Relaxed structures from a DFT study of the aqueous cleavage of the Si-Si bond of SiH(OH)2-SiH3 (a cluster model of silicon) by HF2⁻; 3 further explicit waters

They can include metastable forms and fragments. Learned potentials proposed many of the starting structures.

The reactants' complex (2 F, 13 H, 5 O and 2 Si atoms, charge -1, singlet), relaxed in B3LYP-D4 in a continuum of water:
22
pbc="F F F"
O 1.495 -1.678 -0.986
Si 0.096 -1.16 -1.683
O 0.066 0.488 -1.832
Si -1.771 -1.869 -0.431
F 1.404 1.316 1.985
F -0.829 1.837 2.065
O 1.736 -1.289 1.651
O 2.203 1.895 -0.567
O -1.815 1.733 -0.426
H 1.599 -1.544 -0.003
H 0.131 -1.734 -3.05
H 0.223 1.594 2.038
H -3.05 -1.462 -1.073
H -1.77 -3.353 -0.306
H -1.731 -1.292 0.94
H -1.486 1.811 0.501
H 1.599 -0.323 1.821
H 1.015 -1.733 2.124
H 1.527 1.415 -1.086
H 1.953 1.713 0.365
H -1.962 2.644 -0.723
H -0.635 0.991 -1.324

The products' complex (2 F, 13 H, 5 O and 2 Si atoms, charge -1, singlet), relaxed in B3LYP-D4 in a continuum of water:
22
pbc="F F F"
O 1.627 -0.335 -0.086
Si 1.207 -0.493 1.474
O -0.342 -0.881 1.722
Si 0.509 -3.389 -1.207
F 1.499 0.934 2.209
F -2.052 0.128 0.205
O -0.071 3.362 -0.91
O -0.254 0.668 -1.642
O -1.802 2.577 1.061
H 1.541 -2.862 -2.132
H 2.092 -1.456 2.136
H -1.069 -0.495 1.116
H -0.659 -2.479 -1.179
H 0.072 -4.727 -1.682
H 1.078 -3.526 0.155
H -0.653 3.159 -0.134
H 0.803 3.539 -0.529
H -1.011 0.441 -1.039
H 0.956 0.045 -0.735
H -0.141 1.638 -1.515
H -1.397 2.52 1.939
H -1.933 1.631 0.772

An intermediate (2 F, 13 H, 5 O and 2 Si atoms, charge -1, singlet), relaxed in B3LYP-D4 in a continuum of water:
22
pbc="F F F"
O -1.519 -1.381 -0.278
Si 0.161 -1.48 -0.004
O 0.437 0.006 -1.018
Si 1.026 -0.529 1.973
F -0.078 -2.979 0.921
F 0.002 -0.122 -3.371
O 3.146 0.59 -1.157
O -0.683 2.359 -0.099
O -2.93 0.875 0.324
H -1.998 -2.116 0.135
H 0.99 -2.235 -0.98
H 0.056 0.857 -0.687
H 1.406 0.91 1.883
H 0.043 -0.645 3.091
H 2.248 -1.261 2.422
H 0.181 -0.067 -2.351
H 3.347 1.056 -0.331
H 2.181 0.396 -1.101
H -0.835 2.977 -0.83
H -1.565 1.946 0.078
H -3.167 0.81 1.261
H -2.45 0.033 0.12

An intermediate (2 F, 13 H, 5 O and 2 Si atoms, charge -1, singlet), relaxed in B3LYP-D4 in a continuum of water:
22
pbc="F F F"
O 2.713 0.178 0.043
Si 2.346 -1.393 0.183
O 0.764 -1.722 0.37
Si -1.288 -0.702 -1.876
F -0.544 2.889 0.799
F 2.848 -2.15 -1.167
O -0.657 -0.78 2.538
O -2.048 1.07 1.21
O 1.126 1.926 -1.145
H 2.101 0.829 -0.417
H 3.115 -1.969 1.291
H -0.128 -1.194 1.814
H -0.762 0.487 -2.685
H -2.515 0.022 -1.31
H -2.001 -1.41 -3.016
H 0.095 -1.463 -0.387
H -1.2 -1.498 2.899
H -1.566 0.362 1.729
H -1.198 2.1 0.982
H -2.261 0.656 0.349
H 0.524 1.446 -1.743
H 0.535 2.314 -0.462
